Relaxed structures from a DFT study of AlEt3 adsorbed on amorphous Al2O3 with 7.2 OH per nm²

They can include metastable forms and reference structures, such as a clean host or a free molecule. Learned potentials proposed many of the starting structures, and made any amorphous part.

A slab (Al37C6H29O61), relaxed in r2SCAN+rVV10 with the first 52 atoms held:
133
Lattice="10.3634 0 0 -0.0736 10.699 0 0 0 33" pbc="T T F"
H 0.559 4.656 5
H 9.607 0.713 5.199
H 5.632 10.403 5.731
O 0.467 5.129 5.829
O 9.748 10.666 5.761
H 9.216 6.821 6.071
O 5.081 10.394 6.52
H 5.85 3.325 6.611
H 1.074 0.032 6.696
O 8.667 6.339 6.703
O 9.895 2.857 6.856
O 7.309 9.059 6.923
O 7.394 1.112 7.008
O 5.21 2.731 7.013
O 2.407 3.369 7.13
Al 9.449 4.684 7.081
Al 1.776 5.05 7.104
O 2.843 6.349 7.106
Al 8.641 10.293 7.097
O 1.708 0.529 7.281
Al 1.059 2.227 7.485
Al 5.694 1.061 7.626
O 7.882 4.029 7.639
O 9.609 8.793 7.656
Al 5.698 9.097 7.78
Al 8.473 2.212 7.85
Al 8.071 7.673 7.858
O 3.776 9.044 8.201
Al 3.864 3.176 8.336
O 0.419 4.942 8.326
O 9.387 0.712 8.424
Al 3.141 7.388 8.432
O 4.031 1.361 8.509
O 6.329 7.542 8.528
Al 2.936 10.63 8.5
O 5.972 10.427 8.972
Al 6.879 4.149 9.114
O 0.801 2.328 9.245
O 5.134 4.168 9.174
Al 10.305 8.272 9.16
O 1.593 7.613 9.329
O 9.011 7.104 9.36
O 7.605 2.534 9.503
O 2.728 4.054 9.619
Al 0.226 0.58 9.739
O 4.096 6.629 9.674
Al 0.954 4.024 9.782
O 1.936 10.629 9.955
O 7.274 5.504 10.122
Al 5.875 6.843 10.183
O 9.971 9.604 10.252
Al 4.009 4.947 10.604
Al 5.89 10.116 10.64
Al 8.892 5.935 10.706
O 10.06 4.553 10.957
Al 8.013 1.818 11.091
Al 1.983 7.266 11.079
O 9.744 1.331 11.205
O 6.38 8.448 11.193
O 4.392 10.52 11.508
O 6.888 0.546 11.579
O 2.475 5.651 11.564
O 5.229 5.975 11.623
O 0.263 7.42 11.658
Al 2.553 10.405 11.683
O 4.511 3.566 11.767
Al 10.102 9.123 11.895
O 2.721 8.542 12.059
O 7.622 3.124 12.173
O 2.318 1.425 12.328
O 8.616 5.927 12.521
O 0.875 10.234 12.542
Al 0.396 1.222 12.707
Al 3.5 2.587 12.842
Al 6.008 3.336 12.778
Al 9.685 4.372 12.82
Al 7.072 8.504 12.876
Al 5.369 0.227 13.038
O 8.824 8.624 12.967
O 0.328 2.934 13.317
Al 2.275 5.357 13.306
Al 5.128 6.147 13.33
O 5.077 1.9 13.488
O 0.562 5.537 13.547
Al 9.949 7.044 13.47
H 1.261 3.259 13.649
O 2.646 3.752 13.802
O 6.491 7.146 13.8
O 6.64 9.99 13.796
O 9.389 0.955 13.902
O 6.039 4.715 13.914
O 3.479 6.598 13.862
Al 2.836 8.35 13.913
O 3.894 9.93 13.935
Al 7.634 5.622 14.115
O 0.957 8.091 14.199
O 8.655 4.125 14.342
Al 8.084 10.64 14.655
H 0.606 8.722 14.845
Al 9.157 2.509 14.896
O 8.853 6.727 14.944
H 3.921 10.224 14.871
O 7.642 1.513 15.424
H 8.592 7.568 15.373
H 2.514 1.015 15.505
O 8.729 9.403 15.695
O 2.958 8.461 15.753
H 5.078 0.686 15.9
H 6.988 1.697 16.101
H 2.327 7.863 16.168
H 6.233 8.551 16.236
H 3.293 2.393 16.268
O 10.155 2.464 16.282
H 4.906 6.355 16.293
C 3.066 1.33 16.401
H 0.411 3.157 16.502
H 8.837 9.576 16.632
C 4.309 0.463 16.656
H 6.536 6.182 16.956
C 5.57 6.692 17.097
C 5.689 8.22 17.132
H 2.353 1.246 17.223
Al 3.971 9.22 17.155
H 4.781 0.803 17.593
H 0.912 8.147 17.635
H 0.952 9.908 17.597
H 5.15 6.296 18.026
H 6.328 8.514 17.976
C 1.186 9.037 18.218
C 2.666 9.017 18.645
H 0.496 9.053 19.069
H 2.855 8.107 19.228
H 2.831 9.837 19.356

A slab (Al37C6H29O61), relaxed in r2SCAN+rVV10 with the first 52 atoms held:
133
Lattice="10.3634 0 0 -0.0736 10.699 0 0 0 33" pbc="T T F"
H 0.559 4.656 5
H 9.607 0.713 5.199
H 5.632 10.403 5.731
O 0.467 5.129 5.829
O 9.748 10.666 5.761
H 9.216 6.821 6.071
O 5.081 10.394 6.52
H 5.85 3.325 6.611
H 1.074 0.032 6.696
O 8.667 6.339 6.703
O 9.895 2.857 6.856
O 7.309 9.059 6.923
O 7.394 1.112 7.008
O 5.21 2.731 7.013
O 2.407 3.369 7.13
Al 9.449 4.684 7.081
Al 1.776 5.05 7.104
O 2.843 6.349 7.106
Al 8.641 10.293 7.097
O 1.708 0.529 7.281
Al 1.059 2.227 7.485
Al 5.694 1.061 7.626
O 7.882 4.029 7.639
O 9.609 8.793 7.656
Al 5.698 9.097 7.78
Al 8.473 2.212 7.85
Al 8.071 7.673 7.858
O 3.776 9.044 8.201
Al 3.864 3.176 8.336
O 0.419 4.942 8.326
O 9.387 0.712 8.424
Al 3.141 7.388 8.432
O 4.031 1.361 8.509
O 6.329 7.542 8.528
Al 2.936 10.63 8.5
O 5.972 10.427 8.972
Al 6.879 4.149 9.114
O 0.801 2.328 9.245
O 5.134 4.168 9.174
Al 10.305 8.272 9.16
O 1.593 7.613 9.329
O 9.011 7.104 9.36
O 7.605 2.534 9.503
O 2.728 4.054 9.619
Al 0.226 0.58 9.739
O 4.096 6.629 9.674
Al 0.954 4.024 9.782
O 1.936 10.629 9.955
O 7.274 5.504 10.122
Al 5.875 6.843 10.183
O 9.971 9.604 10.252
Al 4.009 4.947 10.604
Al 5.891 10.119 10.642
Al 8.887 5.93 10.704
O 10.061 4.553 10.958
Al 8.014 1.817 11.09
Al 1.991 7.273 11.08
O 9.744 1.326 11.212
O 6.376 8.446 11.19
O 4.388 10.525 11.503
O 6.894 0.547 11.573
O 2.473 5.654 11.559
O 5.235 5.97 11.616
O 0.285 7.443 11.688
Al 2.549 10.408 11.69
O 4.512 3.572 11.773
Al 10.09 9.138 11.898
O 2.744 8.538 12.059
O 7.626 3.121 12.18
O 2.306 1.433 12.318
O 8.622 5.935 12.515
O 0.878 10.231 12.542
Al 0.386 1.212 12.722
Al 3.49 2.59 12.835
Al 6.011 3.329 12.786
Al 9.684 4.374 12.822
Al 7.068 8.507 12.872
Al 5.332 0.227 13.044
O 8.819 8.628 12.966
O 0.308 2.922 13.34
Al 2.269 5.355 13.297
Al 5.141 6.13 13.319
O 5.063 1.903 13.487
O 0.558 5.532 13.546
Al 9.974 7.062 13.475
H 1.248 3.252 13.662
O 2.627 3.749 13.793
O 6.493 7.143 13.797
O 6.597 9.984 13.783
O 9.377 0.931 13.928
O 6.054 4.712 13.918
O 3.498 6.566 13.858
Al 2.872 8.339 13.904
O 3.824 9.979 13.928
Al 7.65 5.636 14.107
O 1.03 8.071 14.227
O 8.658 4.142 14.344
Al 8.022 10.653 14.665
Al 9.134 2.512 14.884
O 8.864 6.757 14.942
H 3.856 10.262 14.87
H 0.827 8.368 15.126
H 2.415 1.127 15.311
O 7.575 1.558 15.364
H 8.571 7.601 15.352
O 3.186 8.317 15.738
O 8.462 9.388 15.759
H 4.934 0.757 15.906
H 3.236 7.391 16.002
H 6.959 1.745 16.074
H 3.138 2.488 16.152
C 2.894 1.427 16.253
O 10.075 2.459 16.31
H 5.529 6.896 16.291
C 4.103 0.547 16.597
H 0.282 3.177 16.579
H 8.927 9.58 16.577
H 0.737 9.994 16.837
H 2.114 1.338 17.012
H 0.68 8.243 17.13
Al 3.728 9.352 17.225
C 5.54 6.992 17.383
H 6.27 9.015 17.397
H 4.509 0.891 17.564
C 0.795 9.221 17.614
H 6.468 6.521 17.73
H 4.72 6.376 17.771
C 5.41 8.464 17.803
H 10.275 9.346 18.256
C 2.117 9.298 18.392
H 5.515 8.533 18.894
H 2.107 10.204 19.013
H 2.157 8.469 19.109

A slab (Al37C6H29O61), relaxed in r2SCAN+rVV10 with the first 52 atoms held:
133
Lattice="10.3634 0 0 -0.0736 10.699 0 0 0 33" pbc="T T F"
H 0.559 4.656 5
H 9.607 0.713 5.199
H 5.632 10.403 5.731
O 0.467 5.129 5.829
O 9.748 10.666 5.761
H 9.216 6.821 6.071
O 5.081 10.394 6.52
H 5.85 3.325 6.611
H 1.074 0.032 6.696
O 8.667 6.339 6.703
O 9.895 2.857 6.856
O 7.309 9.059 6.923
O 7.394 1.112 7.008
O 5.21 2.731 7.013
O 2.407 3.369 7.13
Al 9.449 4.684 7.081
Al 1.776 5.05 7.104
O 2.843 6.349 7.106
Al 8.641 10.293 7.097
O 1.708 0.529 7.281
Al 1.059 2.227 7.485
Al 5.694 1.061 7.626
O 7.882 4.029 7.639
O 9.609 8.793 7.656
Al 5.698 9.097 7.78
Al 8.473 2.212 7.85
Al 8.071 7.673 7.858
O 3.776 9.044 8.201
Al 3.864 3.176 8.336
O 0.419 4.942 8.326
O 9.387 0.712 8.424
Al 3.141 7.388 8.432
O 4.031 1.361 8.509
O 6.329 7.542 8.528
Al 2.936 10.63 8.5
O 5.972 10.427 8.972
Al 6.879 4.149 9.114
O 0.801 2.328 9.245
O 5.134 4.168 9.174
Al 10.305 8.272 9.16
O 1.593 7.613 9.329
O 9.011 7.104 9.36
O 7.605 2.534 9.503
O 2.728 4.054 9.619
Al 0.226 0.58 9.739
O 4.096 6.629 9.674
Al 0.954 4.024 9.782
O 1.936 10.629 9.955
O 7.274 5.504 10.122
Al 5.875 6.843 10.183
O 9.971 9.604 10.252
Al 4.009 4.947 10.604
Al 5.901 10.113 10.637
Al 8.89 5.931 10.703
O 10.064 4.553 10.963
Al 8.011 1.82 11.091
Al 1.985 7.266 11.079
O 9.743 1.335 11.203
O 6.382 8.44 11.185
O 4.397 10.521 11.48
O 6.896 0.544 11.576
O 2.477 5.652 11.572
O 5.23 5.978 11.624
O 0.272 7.434 11.678
Al 2.561 10.408 11.703
O 4.504 3.577 11.771
Al 10.095 9.135 11.898
O 2.733 8.53 12.055
O 7.609 3.124 12.173
O 2.299 1.447 12.303
O 8.619 5.933 12.515
O 0.876 10.236 12.547
Al 0.387 1.221 12.708
Al 3.48 2.599 12.833
Al 5.999 3.337 12.783
Al 9.692 4.374 12.828
Al 7.062 8.498 12.867
Al 5.336 0.238 13.021
O 8.814 8.633 12.966
O 0.316 2.924 13.35
Al 2.273 5.363 13.314
Al 5.124 6.145 13.329
O 5.057 1.907 13.479
Al 9.958 7.055 13.473
O 0.559 5.538 13.552
H 1.25 3.252 13.676
O 2.641 3.758 13.814
O 6.486 7.144 13.806
O 6.578 9.972 13.773
O 9.35 0.942 13.88
O 6.036 4.718 13.92
O 3.482 6.6 13.883
Al 2.837 8.366 13.907
O 3.737 10.052 13.852
Al 7.639 5.626 14.097
O 0.988 8.085 14.22
O 8.648 4.129 14.335
Al 8.026 10.637 14.632
H 3.527 10.52 14.692
Al 9.1 2.493 14.879
O 8.851 6.739 14.938
H 0.688 8.596 14.985
H 8.576 7.589 15.349
O 7.561 1.518 15.363
H 3.621 1.41 15.532
H 1.947 0.864 15.566
O 3.106 8.494 15.74
O 8.576 9.381 15.697
C 2.873 0.903 16.161
H 7.06 1.619 16.178
H 2.907 7.663 16.183
O 9.996 2.41 16.331
H 5.83 9.744 16.36
H 0.34 3.006 16.566
H 8.818 9.586 16.603
H 2.481 2.885 17.034
Al 3.392 9.864 17.024
H 0.546 8.485 17.196
C 5.355 9.895 17.341
C 2.617 1.846 17.357
H 5.658 1.373 17.466
H 0.381 10.219 17.488
H 1.726 1.547 17.91
H 5.672 9.024 17.93
C 5.988 0.467 17.994
C 0.676 9.27 17.952
H 7.085 0.49 18.053
H 3.451 1.849 18.065
C 2.128 9.327 18.453
H -0.051 9.053 18.743
H 2.4 8.358 18.891
H 5.628 0.588 19.019
H 2.189 10.034 19.289

A slab (Al37C6H29O61), relaxed in r2SCAN+rVV10 with the first 52 atoms held:
133
Lattice="10.3634 0 0 -0.0736 10.699 0 0 0 33" pbc="T T F"
H 0.559 4.656 5
H 9.607 0.713 5.199
H 5.632 10.403 5.731
O 0.467 5.129 5.829
O 9.748 10.666 5.761
H 9.216 6.821 6.071
O 5.081 10.394 6.52
H 5.85 3.325 6.611
H 1.074 0.032 6.696
O 8.667 6.339 6.703
O 9.895 2.857 6.856
O 7.309 9.059 6.923
O 7.394 1.112 7.008
O 5.21 2.731 7.013
O 2.407 3.369 7.13
Al 9.449 4.684 7.081
Al 1.776 5.05 7.104
O 2.843 6.349 7.106
Al 8.641 10.293 7.097
O 1.708 0.529 7.281
Al 1.059 2.227 7.485
Al 5.694 1.061 7.626
O 7.882 4.029 7.639
O 9.609 8.793 7.656
Al 5.698 9.097 7.78
Al 8.473 2.212 7.85
Al 8.071 7.673 7.858
O 3.776 9.044 8.201
Al 3.864 3.176 8.336
O 0.419 4.942 8.326
O 9.387 0.712 8.424
Al 3.141 7.388 8.432
O 4.031 1.361 8.509
O 6.329 7.542 8.528
Al 2.936 10.63 8.5
O 5.972 10.427 8.972
Al 6.879 4.149 9.114
O 0.801 2.328 9.245
O 5.134 4.168 9.174
Al 10.305 8.272 9.16
O 1.593 7.613 9.329
O 9.011 7.104 9.36
O 7.605 2.534 9.503
O 2.728 4.054 9.619
Al 0.226 0.58 9.739
O 4.096 6.629 9.674
Al 0.954 4.024 9.782
O 1.936 10.629 9.955
O 7.274 5.504 10.122
Al 5.875 6.843 10.183
O 9.971 9.604 10.252
Al 4.009 4.947 10.604
Al 5.89 10.118 10.643
Al 8.887 5.93 10.703
O 10.06 4.554 10.956
Al 8.014 1.816 11.09
Al 1.992 7.273 11.08
O 9.742 1.322 11.216
O 6.374 8.446 11.194
O 4.387 10.524 11.507
O 6.892 0.548 11.574
O 2.475 5.655 11.56
O 5.237 5.969 11.615
O 0.286 7.442 11.685
Al 2.547 10.407 11.69
O 4.513 3.572 11.775
Al 10.09 9.136 11.896
O 2.745 8.537 12.061
O 7.629 3.12 12.181
O 2.308 1.429 12.323
O 8.62 5.935 12.512
O 0.877 10.229 12.542
Al 0.386 1.209 12.726
Al 3.491 2.589 12.84
Al 6.013 3.327 12.787
Al 9.683 4.374 12.819
Al 7.067 8.508 12.878
Al 5.335 0.229 13.044
O 8.818 8.621 12.959
O 0.305 2.923 13.332
Al 2.267 5.355 13.298
Al 5.143 6.128 13.316
O 5.068 1.903 13.489
O 0.555 5.533 13.543
Al 9.973 7.062 13.473
H 1.244 3.252 13.66
O 2.623 3.75 13.788
O 6.489 7.144 13.805
O 6.599 9.987 13.788
O 9.387 0.928 13.947
O 6.055 4.712 13.919
O 3.503 6.562 13.859
Al 2.87 8.328 13.903
O 3.831 9.974 13.934
Al 7.652 5.638 14.101
O 1.027 8.07 14.225
O 8.659 4.146 14.344
Al 8.017 10.659 14.679
Al 9.136 2.517 14.884
O 8.86 6.763 14.94
H 3.873 10.228 14.878
H 0.83 8.359 15.128
H 2.707 1.352 15.236
H 8.56 7.61 15.342
O 7.568 1.572 15.357
O 3.187 8.317 15.732
O 8.425 9.395 15.784
H 3.379 7.425 16.034
H 6.955 1.755 16.071
H 3.699 2.552 16.056
H 4.953 0.364 16.185
C 3.158 1.612 16.203
O 10.107 2.493 16.293
H 0.717 10.247 16.298
H 9.124 9.552 16.428
H 0.166 3.287 16.616
C 4.019 0.473 16.764
H 2.306 1.816 16.855
H 0.539 8.697 17.151
Al 2.975 9.462 17.217
C 0.992 9.704 17.219
H 5.486 7.639 17.347
H 4.392 0.772 17.755
H 5.904 9.099 18.211
C 5.353 8.159 18.304
C 0.396 10.441 18.428
H 9.669 10.549 18.393
H 0.87 0.756 18.5
C 3.868 8.404 18.628
H 3.362 7.439 18.776
H 5.867 7.56 19.062
H 0.638 9.924 19.359
H 3.793 8.904 19.601

The free adsorbate (AlC6H15), relaxed in r2SCAN+rVV10:
22
AlC6H15
Al 0.459 0.181 0.007
C 1.649 -2.532 0.258
C 1.795 -1.182 -0.455
H 2.401 -3.259 -0.061
H 1.744 -2.426 1.341
H 0.67 -2.98 0.074
H 1.76 -1.33 -1.544
H 2.798 -0.771 -0.28
C -2.21 -0.843 0.231
C -1.079 -0.299 1.129
H -1.896 -1.731 -0.325
H -3.096 -1.129 0.806
H -2.537 -0.104 -0.505
H -1.452 0.564 1.692
H -0.814 -1.057 1.872
C -0.498 2.976 -0.332
C 0.566 1.972 -0.792
H -1.509 2.608 -0.527
H -0.436 3.162 0.743
H -0.407 3.944 -0.832
H 1.57 2.381 -0.614
H 0.521 1.855 -1.884
